Relaxed point defects in Nb2FeAl3 (Cmcm)

Each is one defect in a periodic cell, named by the atoms that it adds and removes. Nearby atoms may have rearranged, and its site needn't be the most stable one. Unless it was free, the lattice is the bulk crystal's, which may come from another functional.

One Nb vacancy (Al24Fe8Nb15, net moment 20.1 μB), relaxed in r2SCAN:
47
Lattice="-5.0896 0 8.2804 -5.0896 0 -8.2804 5.0896 -8.63 0" pbc="T T T"
Fe -2.365 -5.76 -6.271
Al -3.868 -3.502 -6.224
Fe -5.15 -1.37 -6.2
Nb 0 -5.672 -4.709
Nb -2.554 -1.378 -4.687
Al -0.144 -8.545 -4.234
Al -2.538 -4.344 -4.184
Nb -2.58 -7.234 -3.57
Nb -5.102 -2.942 -3.623
Fe -0.019 -7.237 -2.099
Al -3.862 -5.127 -2.108
Al -1.23 -5.121 -2.086
Al 1.222 -5.132 -2.096
Fe -2.583 -2.938 -2.098
Al -6.42 -0.797 -2.07
Al -3.803 -0.794 -2.143
Al -1.328 -0.827 -2.095
Nb 2.535 -7.226 -0.586
Nb -5.093 -2.852 -0.581
Nb -2.548 -7.227 -0.536
Nb -0.015 -2.93 -0.54
Al 0.036 -8.597 -0.01
Al -2.527 -4.297 -0.026
Al -0.124 -0.01 0.067
Al -5.102 -5.734 0.5
Nb 0.012 -5.699 0.523
Nb -7.645 -1.37 0.538
Nb -2.588 -1.436 0.483
Fe -2.604 -5.711 2.007
Fe -5.063 -1.369 2.032
Al -3.792 -7.852 2.081
Al 1.591 -7.883 2.064
Al -1.289 -7.794 2.062
Al -3.854 -3.473 2.058
Al -1.237 -3.517 2.055
Al -6.334 -3.437 2.06
Nb 0.027 -5.733 3.599
Nb -2.565 -1.431 3.64
Al 0.03 -8.623 4.116
Al -2.559 -4.346 4.096
Nb -5.089 -2.946 4.645
Nb -2.54 -7.246 4.656
Al -1.24 -5.12 6.159
Fe -2.533 -2.936 6.182
Fe -0.02 -7.231 6.262
Al -3.804 -0.818 6.253
Al -2.574 -4.287 8.256

One Fe vacancy (Al24Fe7Nb16, net moment 18.1 μB), relaxed in r2SCAN:
47
Lattice="-5.0896 0 8.2804 -5.0896 0 -8.2804 5.0896 -8.63 0" pbc="T T T"
Al -1.307 -7.798 -6.21
Fe -2.524 -5.681 -6.21
Al -3.859 -3.501 -6.21
Fe -5.09 -1.375 -6.21
Nb 0 -5.661 -4.692
Nb -2.619 -1.387 -4.643
Al -2.523 -4.308 -4.154
Al 0 -8.605 -4.123
Nb -2.558 -7.264 -3.623
Nb -5.09 -2.929 -3.601
Al -3.858 -5.152 -2.078
Al -1.232 -5.152 -2.062
Al 1.232 -5.152 -2.062
Fe -2.545 -2.943 -2.07
Al -1.314 -0.821 -2.094
Fe 0 -7.259 -2.029
Al -6.404 -0.821 -2.046
Al -3.775 -0.821 -2.046
Nb -5.09 -2.947 -0.583
Nb -2.532 -7.264 -0.517
Nb 2.532 -7.264 -0.517
Nb 0 -2.929 -0.539
Al -5.09 -8.605 -0.017
Al -7.612 -4.308 0.014
Al -2.567 -4.308 0.014
Al -5.09 -0.133 0.071
Nb 0 -5.73 0.547
Nb -7.709 -1.387 0.503
Nb -2.471 -1.387 0.503
Nb -5.09 -5.661 0.551
Al -3.782 -7.798 2.07
Al -1.335 -7.817 2.07
Al 1.335 -7.817 2.07
Fe -2.565 -5.681 2.07
Al -1.231 -3.501 2.07
Al -6.316 -3.307 2.07
Al -3.864 -3.307 2.07
Nb 0 -5.73 3.593
Nb -2.471 -1.387 3.637
Al -2.567 -4.308 4.126
Al -5.09 -0.133 4.069
Nb -2.532 -7.264 4.657
Nb -5.09 -2.947 4.723
Fe 0 -7.259 6.169
Al -1.232 -5.152 6.202
Fe -2.545 -2.943 6.21
Al -3.775 -0.821 6.187

One Al vacancy (Al23Fe8Nb16, net moment 20.7 μB), relaxed in r2SCAN:
47
Lattice="-5.0896 0 8.2804 -5.0896 0 -8.2804 5.0896 -8.63 0" pbc="T T T"
Al -1.277 -7.79 -6.21
Fe -2.553 -5.704 -6.21
Al -3.858 -3.504 -6.21
Fe -5.051 -1.371 -6.21
Nb -0.006 -5.668 -4.661
Nb -2.519 -1.44 -4.635
Al 0.126 -8.565 -4.219
Al -2.546 -4.327 -4.141
Nb -2.543 -7.245 -3.615
Nb -5.085 -2.931 -3.622
Fe 0.012 -7.25 -2.085
Al -3.864 -5.13 -2.082
Al -1.228 -5.137 -2.07
Al 1.226 -5.13 -2.058
Fe -2.538 -2.934 -2.071
Al -6.385 -0.81 -2.133
Al -3.766 -0.817 -2.061
Al -1.295 -0.81 -2.007
Nb -2.53 -7.235 -0.576
Nb 2.547 -7.245 -0.525
Nb -5.095 -2.924 -0.538
Nb 0.005 -2.931 -0.519
Al -0.037 -8.616 0.01
Al -2.552 -4.322 0.001
Al 2.543 -4.327 0.001
Al -4.963 -8.565 0.079
Nb -5.096 -5.668 0.521
Nb -0.022 -5.715 0.54
Nb -7.608 -1.44 0.494
Nb -2.541 -1.381 0.551
Al -1.592 -7.894 2.07
Al 1.291 -7.811 2.07
Fe -2.688 -5.76 2.07
Al -6.32 -3.509 2.07
Al -3.867 -3.476 2.07
Al -1.231 -3.507 2.07
Fe -5.124 -1.376 2.07
Nb -0.022 -5.715 3.6
Nb -2.541 -1.381 3.589
Al -0.037 -8.616 4.13
Al -2.552 -4.322 4.139
Nb -2.53 -7.235 4.716
Nb -5.095 -2.924 4.678
Fe 0.012 -7.25 6.225
Al -1.228 -5.137 6.21
Fe -2.538 -2.934 6.211
Al -3.766 -0.817 6.201
